Relaxed point defects in Al3AsSe3 (Cmc21)

Each is one defect in a periodic cell, named by the atoms that it adds and removes. Nearby atoms may have rearranged, and its site needn't be the most stable one. Unless it was free, the lattice is the bulk crystal's, which may come from another functional.

Si in place of one Al atom (Al23As8Se24Si, charge -1), loosely relaxed in r2SCAN+rVV10:
56
Lattice="-7.7668 0 6.4094 -7.7668 0 -6.4094 0 -13.5869 0" pbc="T T T"
Se -7.736 -12.516 -4.042
Se -9.836 -9.023 -3.994
As -7.786 -5.621 -4.039
Se -5.936 -2.244 -3.953
Se -5.695 -9.069 -3.926
Se -9.611 -2.225 -3.942
Al -9.574 -11.329 -3.269
Al -7.786 -7.966 -3.326
Al -5.923 -11.358 -3.16
Al -5.727 -4.552 -3.221
Al -9.826 -4.533 -3.201
As -7.801 -7.972 -0.852
Se -9.532 -11.393 -0.835
Se -13.784 -11.328 -0.794
Se -1.862 -11.31 -0.762
Se -11.78 -7.933 -0.798
Se -3.936 -7.842 -0.815
Se -5.737 -4.571 -0.759
Se -13.521 -4.543 -0.752
Se -2.081 -4.543 -0.757
As -3.892 -1.171 -0.782
As -11.655 -1.074 -0.771
Se -7.773 -1.09 -0.792
Se -5.956 -11.369 -0.717
Se -9.839 -4.562 -0.75
Al -3.884 -12.405 -0.063
Al -2.029 -8.949 -0.073
Al -7.786 -5.649 -0.065
Al -11.656 -12.23 0.009
Al -9.85 -9.115 -0.023
Al -5.742 -9.04 -0.006
Al -5.947 -2.27 0.013
Al -1.831 -2.258 0.01
Al -13.693 -2.234 -0.009
Al -9.631 -2.243 -0.002
Si -12.436 -9.72 0.403
As -11.643 -12.474 2.445
Se -7.771 -12.509 2.411
As -3.89 -12.409 2.389
Se -9.779 -9.018 2.434
Se -5.734 -8.993 2.435
Se -11.659 -5.725 2.387
Se -3.892 -5.725 2.432
As -7.771 -5.625 2.392
Se -9.6 -2.245 2.455
Se -5.933 -2.227 2.464
Al -9.605 -11.317 3.203
Al -5.948 -11.282 3.174
Al -9.83 -4.546 3.202
Al -5.724 -4.532 3.218
Al -11.649 -1.203 3.177
Al -3.89 -1.144 3.185
Al -7.78 -7.934 3.257
Se -7.779 -1.064 5.62
As -7.663 -8.008 5.663
Al -7.813 -5.696 6.302

Si in place of one Al atom (Al23As8Se24Si, charge -3), loosely relaxed in r2SCAN+rVV10:
56
Lattice="-7.7668 0 6.4094 -7.7668 0 -6.4094 0 -13.5869 0" pbc="T T T"
Se -7.634 -12.38 -4.188
Se -9.861 -9.043 -3.959
As -7.869 -5.6 -3.981
Se -9.641 -2.189 -3.938
Se -5.966 -2.237 -3.942
Al -5.817 -10.922 -3.77
Al -9.506 -11.336 -3.325
Al -5.788 -4.554 -3.195
Al -9.867 -4.476 -3.157
Se -5.731 -8.605 -3.149
Al -7.956 -7.892 -3.048
Se -13.698 -11.604 -1.048
Se -5.832 -11.357 -0.982
Se -9.349 -11.474 -0.923
Se -1.805 -11.353 -0.781
As -3.91 -1.189 -0.795
As -11.649 -1.079 -0.778
Se -7.775 -1.123 -0.812
Se -11.969 -8.064 -0.676
Se -9.893 -4.551 -0.706
Se -5.822 -4.618 -0.727
Se -2.099 -4.553 -0.713
Se -13.571 -4.544 -0.693
As -8.101 -7.997 -0.627
Al -5.791 -8.977 -0.537
Se -3.809 -7.696 -0.545
Al -3.887 -12.376 -0.147
Al -11.499 -12.145 -0.072
Al -1.983 -9.003 -0.03
Al -0.079 -5.768 -0.047
Al -7.883 -5.697 0.035
Al -5.956 -2.298 0.015
Al -1.854 -2.264 0.015
Al -13.696 -2.217 0.004
Al -9.648 -2.247 0.001
Al -10.166 -9.37 0.088
Si -12.707 -9.955 0.415
Se -5.821 -9.006 2.242
Se -7.766 -12.513 2.305
As -3.835 -12.407 2.292
As -11.613 -12.472 2.366
Se -11.684 -5.677 2.412
Se -9.876 -9.058 2.545
Se -3.932 -5.695 2.52
As -7.815 -5.649 2.485
Se -9.626 -2.233 2.464
Se -5.953 -2.23 2.468
Al -5.906 -11.26 2.995
Al -9.588 -11.359 3.183
Al -9.855 -4.525 3.25
Al -11.683 -1.16 3.167
Al -3.919 -1.1 3.179
Al -7.774 -8.037 3.263
Al -5.782 -4.526 3.283
Se -7.802 -1.091 5.605
As -7.624 -8.069 5.698

Si in place of one Al atom (Al23As8Se24Si, charge -2, atomic moments summing to 0.5 μB), relaxed in r2SCAN+rVV10:
56
Lattice="-7.7668 0 6.4094 -7.7668 0 -6.4094 0 -13.5869 0" pbc="T T T"
Si -7.735 -4.673 -6.241
Se -7.758 -12.528 -4.012
Se -9.807 -9.055 -3.994
Se -5.713 -9.048 -3.995
As -7.765 -5.634 -3.965
Se -9.617 -2.246 -3.94
Se -5.933 -2.237 -3.931
Al -7.762 -7.981 -3.303
Al -9.597 -11.345 -3.227
Al -5.92 -11.339 -3.229
Al -9.817 -4.552 -3.187
Al -5.724 -4.535 -3.179
Se -13.21 -4.576 -0.915
Se -2.249 -4.576 -0.863
Se -13.688 -11.366 -0.773
Se -9.608 -11.388 -0.772
Se -5.918 -11.384 -0.772
Se -1.833 -11.376 -0.773
As -7.758 -8.001 -0.836
Se -11.636 -7.905 -0.819
Se -3.877 -7.916 -0.826
As -11.776 -1.23 -0.771
As -3.815 -1.215 -0.782
Se -7.791 -1.091 -0.816
Se -9.81 -4.583 -0.742
Se -5.723 -4.568 -0.737
Al -11.658 -12.484 -0.081
Al -3.87 -12.472 -0.075
Al -13.555 -9.025 -0.07
Al -1.958 -9.033 -0.07
Al -7.764 -5.657 -0.079
Al -9.817 -9.08 -0.008
Al -5.7 -9.077 -0.008
Al -14.009 -2.469 0.023
Al -1.639 -2.396 0.004
Al -9.657 -2.25 -0.033
Al -5.925 -2.242 -0.03
Se -11.693 -5.719 2.348
Se -3.833 -5.73 2.303
Se -7.757 -12.497 2.355
As -11.631 -12.441 2.387
As -3.889 -12.444 2.391
Se -9.804 -9.03 2.445
Se -5.714 -9.025 2.445
As -7.765 -5.654 2.373
Se -9.604 -2.242 2.416
Se -5.942 -2.243 2.412
Al -5.673 -4.558 3.128
Al -9.584 -11.33 3.193
Al -5.934 -11.325 3.195
Al -9.841 -4.553 3.152
Al -11.644 -1.191 3.174
Al -3.903 -1.195 3.189
Al -7.761 -7.967 3.255
Se -7.789 -0.983 5.518
As -7.76 -7.79 5.665

Si in place of one Al atom (Al47As16Se48Si, charge +1), relaxed in r2SCAN+rVV10:
112
Lattice="7.7668 0 12.8187 -7.7668 0 12.8187 7.7668 -13.5869 0" pbc="T T T"
Se 7.765 -12.508 2.374
Se 3.892 -5.719 2.397
Se 5.71 -9.03 2.46
Se 1.827 -2.234 2.455
Al 5.942 -11.336 3.211
Al 2.069 -4.536 3.209
Se 9.597 -11.341 5.637
As 7.783 -7.957 5.578
Se 3.9 -7.848 5.595
As 3.89 -1.166 5.593
Se 0.006 -1.062 5.605
Se 5.948 -11.352 5.662
Se 2.067 -4.559 5.664
Se 5.719 -4.557 5.656
Al 3.886 -12.418 6.34
Al 0.006 -5.616 6.341
Al 2.075 -9.043 6.376
Al 5.715 -9.046 6.392
Al -1.816 -2.252 6.407
Al 1.829 -2.253 6.402
Se 7.775 -12.512 8.812
As 3.885 -12.416 8.805
As 11.657 -12.416 8.793
Se 2.093 -9.012 8.844
As 0.013 -5.626 8.806
As 7.779 -5.624 8.79
Se 5.723 -9.023 8.854
Se 9.833 -9.022 8.859
Se 3.9 -5.743 8.851
Se -1.825 -2.233 8.865
Se 1.839 -2.237 8.858
Se 5.946 -2.231 8.856
Al 0.034 -7.967 9.504
Al 7.777 -7.953 9.535
Al -3.882 -1.169 9.544
Al 3.891 -1.166 9.544
Al 1.833 -11.303 9.574
Al 5.948 -11.327 9.592
Al 9.602 -11.326 9.609
Al -2.049 -4.536 9.612
Al 2.072 -4.532 9.612
Al 5.728 -4.53 9.609
As 0.03 -7.978 12.007
As 7.748 -7.944 11.999
Se 11.675 -7.866 12.016
As -3.887 -1.156 12.004
As 3.887 -1.157 12.002
Se 0.002 -1.072 12.013
Se 7.78 -1.074 12.018
Se 13.71 -11.368 12.062
Se 1.8 -11.281 12.094
Se 5.918 -11.336 12.055
Se 9.594 -11.344 12.062
Se 3.768 -7.92 12.051
Se -2.034 -4.581 12.071
Se 2.084 -4.551 12.071
Se 5.726 -4.552 12.065
Se 9.841 -4.563 12.063
Al 3.893 -12.42 12.773
Al 11.644 -12.417 12.758
Al -2.068 -9.092 12.837
Si 2.003 -9.058 12.812
Al 5.72 -9.065 12.841
Al 9.827 -9.047 12.815
Al 0.042 -5.595 12.769
Al 7.78 -5.607 12.758
Al -5.934 -2.265 12.823
Al -1.818 -2.259 12.82
Al 1.834 -2.243 12.822
Al 5.941 -2.244 12.824
Se 7.764 -12.504 15.214
As 3.893 -12.422 15.217
As 11.653 -12.418 15.214
Se 2.055 -9.026 15.179
Se 3.895 -5.727 15.226
As 0.011 -5.612 15.214
As 7.776 -5.619 15.212
Se 5.696 -9.014 15.273
Se 9.818 -9.02 15.266
Se -1.818 -2.227 15.27
Se 1.836 -2.231 15.274
Se 5.949 -2.23 15.275
Al -0.022 -7.938 15.947
Al 1.828 -11.365 16.013
Al 5.949 -11.323 16.029
Al 9.594 -11.326 16.018
Al 7.769 -7.949 15.957
Al -2.06 -4.525 16.023
Al 2.078 -4.529 16.027
Al 5.719 -4.532 16.026
Al -3.88 -1.182 15.959
Al 3.892 -1.167 15.962
As 7.772 -7.954 18.415
Se 3.879 -7.874 18.392
As 3.891 -1.164 18.418
Se 0.009 -1.058 18.428
Se 5.944 -11.349 18.481
Se 9.598 -11.349 18.474
Se 2.074 -4.557 18.476
Se 5.713 -4.557 18.48
Al 3.886 -12.42 19.155
Al 2.064 -9.045 19.226
Al 5.711 -9.043 19.217
Al 0.014 -5.615 19.151
Al -1.813 -2.251 19.221
Al 1.831 -2.252 19.223
Se 3.896 -5.723 21.632
Se 7.781 -12.522 21.671
Se 5.727 -9.013 21.683
Se 1.833 -2.233 21.679
Al 5.94 -11.323 22.427
Al 2.069 -4.535 22.425

Si in place of one Al atom (Al47As16Se48Si, atomic moments summing to 0.5 μB), relaxed in r2SCAN+rVV10:
112
Lattice="7.7668 0 12.8187 -7.7668 0 12.8187 7.7668 -13.5869 0" pbc="T T T"
Se 7.79 -12.457 2.376
Se 3.884 -5.717 2.413
Se 5.712 -9.018 2.462
Se 1.818 -2.231 2.454
Al 5.946 -11.318 3.202
Al 2.057 -4.532 3.206
Se 3.871 -7.855 5.617
As 3.879 -1.157 5.598
Se -0.005 -1.062 5.613
Se 9.584 -11.356 5.686
Se 5.944 -11.337 5.656
As 7.737 -7.947 5.65
Se 2.054 -4.555 5.661
Se 5.698 -4.553 5.666
Al 3.9 -12.429 6.322
Al 0.002 -5.629 6.347
Al 2.053 -9.056 6.405
Al 5.684 -9.043 6.434
Al -1.824 -2.258 6.411
Al 1.822 -2.25 6.407
Se 7.762 -12.522 8.827
As 3.9 -12.45 8.768
As 11.643 -12.422 8.811
As 0.007 -5.644 8.807
As 7.763 -5.622 8.816
Se 2.059 -9.078 8.854
Se 5.688 -9.03 8.891
Se 9.808 -9.027 8.875
Se 3.882 -5.758 8.853
Se -1.824 -2.253 8.865
Se 1.828 -2.242 8.862
Se 5.93 -2.242 8.863
Al 0.028 -7.981 9.548
Al 7.752 -7.961 9.549
Al -3.879 -1.184 9.548
Al 1.821 -11.407 9.55
Al 5.93 -11.339 9.61
Al 9.586 -11.33 9.619
Al -2.052 -4.554 9.622
Al 2.057 -4.543 9.616
Al 5.703 -4.541 9.62
Al 3.879 -1.17 9.554
Se 1.812 -11.463 11.963
As 0.041 -7.968 12.015
As 7.734 -7.957 12.008
Se 3.763 -7.904 12.045
Se 11.658 -7.874 12.032
As -3.877 -1.189 12.004
As 3.88 -1.164 12.01
Se -0.008 -1.075 12.02
Se 7.759 -1.086 12.016
Se 5.91 -11.354 12.062
Se 9.59 -11.354 12.073
Se 13.714 -11.362 12.073
Se -2.042 -4.579 12.077
Se 2.057 -4.553 12.071
Se 5.697 -4.571 12.074
Se 9.819 -4.566 12.075
Al 3.857 -12.442 12.734
Al 11.651 -12.416 12.758
Al -2.042 -9.062 12.832
Al 5.677 -9.062 12.819
Al 9.812 -9.052 12.821
Al 0.018 -5.63 12.772
Al 7.759 -5.621 12.758
Al -5.942 -2.261 12.819
Al -1.827 -2.271 12.821
Al 1.822 -2.25 12.821
Al 5.933 -2.263 12.823
Si 2.023 -9.128 12.889
Se 7.758 -12.513 15.212
As 3.857 -12.398 15.199
As 11.652 -12.419 15.215
Se 3.886 -5.705 15.225
As -0.009 -5.62 15.226
As 7.764 -5.625 15.215
Se 5.699 -9.02 15.262
Se 9.813 -9.027 15.272
Se -1.844 -2.219 15.274
Se 1.822 -2.23 15.273
Se 5.943 -2.226 15.275
Se 2.079 -8.933 15.449
Al 5.926 -11.333 16.008
Al 9.586 -11.334 16.016
Al 7.759 -7.96 15.961
Al -0.017 -7.942 16.019
Al -2.063 -4.52 16.029
Al 2.05 -4.533 16.029
Al 5.713 -4.526 16.03
Al 3.881 -1.171 15.956
Al -3.901 -1.146 15.957
Al 1.825 -11.271 16.053
As 7.759 -7.965 18.418
As 3.883 -1.178 18.409
Se 0 -1.077 18.419
Se 9.606 -11.359 18.467
Se 5.929 -11.348 18.464
Se 3.888 -7.836 18.495
Se 2.048 -4.564 18.483
Se 5.713 -4.56 18.483
Al 3.879 -12.413 19.172
Al 2.048 -9.045 19.234
Al -0.014 -5.612 19.181
Al -1.83 -2.252 19.225
Al 1.823 -2.26 19.228
Al 5.708 -9.054 19.251
Se 7.722 -12.53 21.568
Se 3.882 -5.732 21.649
Se 5.723 -9.03 21.709
Se 1.826 -2.239 21.683
Al 5.938 -11.339 22.435
Al 2.059 -4.539 22.44
